Relaxed structures from a DFT study of a vacancy of Ge next to interstitial O in Ge (Fd-3m); at the measured lattice

They can include metastable forms, forms that only their symmetry keeps from distorting, and reference structures, such as a clean host or a free molecule. Many lattices were held, and may come from another functional. Learned potentials proposed many of the starting structures, and made any amorphous part.

A supercell with the defect (215 Ge and 1 O atoms, charge -1, net moment 1 μB), relaxed in HSE06:
216
Lattice="-16.9712 0.0001 0 -0.0001 16.9732 0 0 0 -16.9735" pbc="T T T"
Ge -16.264 0.703 -16.272
Ge -10.597 0.699 -16.272
Ge -4.958 0.709 -16.266
Ge -13.407 3.489 -16.295
Ge -7.779 3.545 -16.265
Ge -2.123 3.528 -16.266
Ge -16.211 6.307 -16.286
Ge -10.618 6.378 -16.267
Ge -4.94 6.372 -16.262
Ge -7.779 9.197 -16.259
Ge -10.619 12.021 -16.265
Ge -4.927 12.006 -16.256
Ge -7.777 14.842 -16.265
Ge -13.433 14.859 -16.269
Ge -2.128 14.867 -16.273
Ge -16.22 12.041 -16.215
Ge -1.945 9.187 -16.095
Ge -13.582 9.274 -16.12
Ge -12.005 2.106 -14.854
Ge -6.372 2.124 -14.85
Ge -0.708 2.113 -14.854
Ge -14.817 4.877 -14.885
Ge -3.545 4.938 -14.857
Ge -9.195 4.961 -14.852
Ge -12.052 7.804 -14.868
Ge -6.358 7.785 -14.85
Ge -9.201 10.607 -14.851
Ge -12.027 13.442 -14.853
Ge -6.359 13.428 -14.851
Ge -0.716 13.465 -14.871
Ge -14.848 16.272 -14.854
Ge -9.189 16.259 -14.852
Ge -3.544 16.269 -14.854
Ge -3.482 10.623 -14.815
Ge -0.538 7.593 -14.673
Ge -15.139 10.566 -14.564
Ge -13.416 6.306 -13.492
Ge -13.488 12.04 -13.481
Ge -13.43 0.702 -13.438
Ge -7.782 0.701 -13.437
Ge -2.129 0.704 -13.436
Ge -16.265 3.524 -13.436
Ge -10.603 3.532 -13.443
Ge -4.957 3.53 -13.432
Ge -2.154 6.299 -13.388
Ge -7.779 6.373 -13.437
O -16.314 8.128 -13.387
Ge -10.624 9.194 -13.437
Ge -4.933 9.194 -13.438
Ge -7.78 12.014 -13.437
Ge -2.072 12.042 -13.405
Ge -10.61 14.847 -13.44
Ge -4.95 14.844 -13.437
Ge -16.265 14.86 -13.437
Ge -0.426 10.576 -12.305
Ge -15.028 7.592 -12.192
Ge -12.073 10.628 -12.067
Ge -14.847 2.113 -12.022
Ge -9.186 2.127 -12.023
Ge -3.549 2.108 -12.022
Ge -12.017 4.942 -12.021
Ge -0.737 4.883 -11.992
Ge -6.361 4.96 -12.023
Ge -9.196 7.787 -12.026
Ge -3.504 7.803 -12.009
Ge -6.356 10.609 -12.026
Ge -9.2 13.429 -12.026
Ge -3.527 13.441 -12.022
Ge -14.831 13.465 -12.014
Ge -12.012 16.269 -12.022
Ge -6.367 16.259 -12.024
Ge -0.706 16.274 -12.024
Ge -13.607 9.187 -10.784
Ge -1.976 9.276 -10.754
Ge -16.296 12.042 -10.658
Ge -16.266 0.705 -10.601
Ge -10.6 0.71 -10.608
Ge -4.961 0.7 -10.602
Ge -13.435 3.528 -10.607
Ge -7.779 3.545 -10.609
Ge -2.15 3.494 -10.58
Ge -16.313 6.299 -10.576
Ge -10.618 6.374 -10.615
Ge -4.942 6.377 -10.608
Ge -7.779 9.198 -10.614
Ge -10.632 12.006 -10.62
Ge -4.94 12.02 -10.61
Ge -7.781 14.842 -10.609
Ge -13.429 14.867 -10.602
Ge -2.124 14.86 -10.606
Ge -12.123 7.803 -9.298
Ge -3.468 10.595 -9.262
Ge -12.015 2.121 -9.189
Ge -6.37 2.128 -9.192
Ge -0.708 2.109 -9.18
Ge -14.844 4.938 -9.185
Ge -9.195 4.962 -9.194
Ge -3.54 4.956 -9.19
Ge -6.36 7.788 -9.196
Ge -0.722 7.803 -9.226
Ge -14.886 10.623 -9.248
Ge -9.202 10.606 -9.201
Ge -12.025 13.436 -9.2
Ge -6.363 13.429 -9.195
Ge -0.708 13.441 -9.203
Ge -14.848 16.27 -9.186
Ge -9.192 16.258 -9.195
Ge -3.541 16.267 -9.189
Ge -13.436 0.71 -7.771
Ge -7.784 0.703 -7.78
Ge -2.127 0.7 -7.768
Ge -16.269 3.53 -7.772
Ge -10.607 3.544 -7.779
Ge -4.954 3.54 -7.775
Ge -13.44 6.372 -7.789
Ge -7.78 6.374 -7.78
Ge -2.122 6.377 -7.788
Ge -16.264 9.194 -7.796
Ge -10.66 9.187 -7.831
Ge -4.919 9.208 -7.81
Ge -13.447 12.007 -7.803
Ge -7.783 12.016 -7.78
Ge -2.12 12.02 -7.79
Ge -16.265 14.844 -7.779
Ge -10.609 14.843 -7.78
Ge -4.953 14.844 -7.777
Ge -14.851 2.124 -6.357
Ge -9.194 2.125 -6.369
Ge -3.537 2.128 -6.359
Ge -12.02 4.961 -6.368
Ge -6.366 4.959 -6.363
Ge -0.706 4.96 -6.369
Ge -14.851 7.785 -6.371
Ge -9.212 7.791 -6.386
Ge -3.534 7.788 -6.369
Ge -12.027 10.607 -6.375
Ge -6.355 10.606 -6.375
Ge -0.704 10.609 -6.374
Ge -14.85 13.428 -6.371
Ge -9.193 13.429 -6.365
Ge -3.535 13.429 -6.366
Ge -12.021 16.258 -6.365
Ge -6.365 16.263 -6.364
Ge -0.707 16.259 -6.362
Ge -10.61 0.705 -4.954
Ge -7.779 3.537 -4.951
Ge -16.264 6.373 -4.95
Ge -10.608 6.374 -4.95
Ge -13.442 9.197 -4.95
Ge -7.778 9.198 -4.951
Ge -2.116 9.198 -4.95
Ge -10.609 12.015 -4.953
Ge -13.437 14.842 -4.952
Ge -16.265 0.702 -4.947
Ge -4.95 0.703 -4.945
Ge -13.437 3.545 -4.95
Ge -2.121 3.545 -4.95
Ge -4.95 6.374 -4.949
Ge -16.264 12.015 -4.949
Ge -4.95 12.016 -4.946
Ge -7.781 14.844 -4.948
Ge -2.121 14.842 -4.948
Ge -12.019 2.128 -3.542
Ge -6.361 2.125 -3.534
Ge -0.707 2.127 -3.542
Ge -14.849 4.961 -3.533
Ge -9.189 4.959 -3.54
Ge -3.536 4.962 -3.533
Ge -12.022 7.788 -3.533
Ge -6.344 7.791 -3.516
Ge -0.704 7.786 -3.533
Ge -14.85 10.607 -3.527
Ge -9.2 10.606 -3.529
Ge -3.529 10.606 -3.527
Ge -12.021 13.429 -3.535
Ge -6.364 13.429 -3.536
Ge -0.704 13.429 -3.529
Ge -14.85 16.259 -3.541
Ge -9.193 16.266 -3.536
Ge -3.535 16.258 -3.537
Ge -13.43 0.7 -2.132
Ge -7.776 0.704 -2.119
Ge -2.122 0.71 -2.129
Ge -16.259 3.532 -2.125
Ge -10.603 3.541 -2.126
Ge -4.951 3.544 -2.122
Ge -13.435 6.377 -2.111
Ge -7.779 6.374 -2.121
Ge -2.116 6.373 -2.11
Ge -16.264 9.194 -2.105
Ge -10.638 9.208 -2.091
Ge -4.899 9.187 -2.068
Ge -13.437 12.021 -2.11
Ge -7.777 12.015 -2.12
Ge -2.11 12.006 -2.097
Ge -16.262 14.848 -2.12
Ge -10.606 14.844 -2.123
Ge -4.95 14.843 -2.12
Ge -14.847 2.106 -0.723
Ge -9.187 2.128 -0.709
Ge -3.541 2.121 -0.713
Ge -0.709 4.942 -0.711
Ge -12.016 4.953 -0.713
Ge -6.361 4.961 -0.709
Ge -14.833 7.804 -0.676
Ge -9.195 7.788 -0.707
Ge -6.354 10.607 -0.702
Ge -0.663 10.628 -0.656
Ge -14.849 13.443 -0.702
Ge -9.194 13.429 -0.707
Ge -3.529 13.436 -0.703
Ge -12.016 16.266 -0.713
Ge -6.364 16.258 -0.707
Ge -0.708 16.269 -0.716
Ge -3.431 7.803 -0.606
Ge -12.089 10.59 -0.639
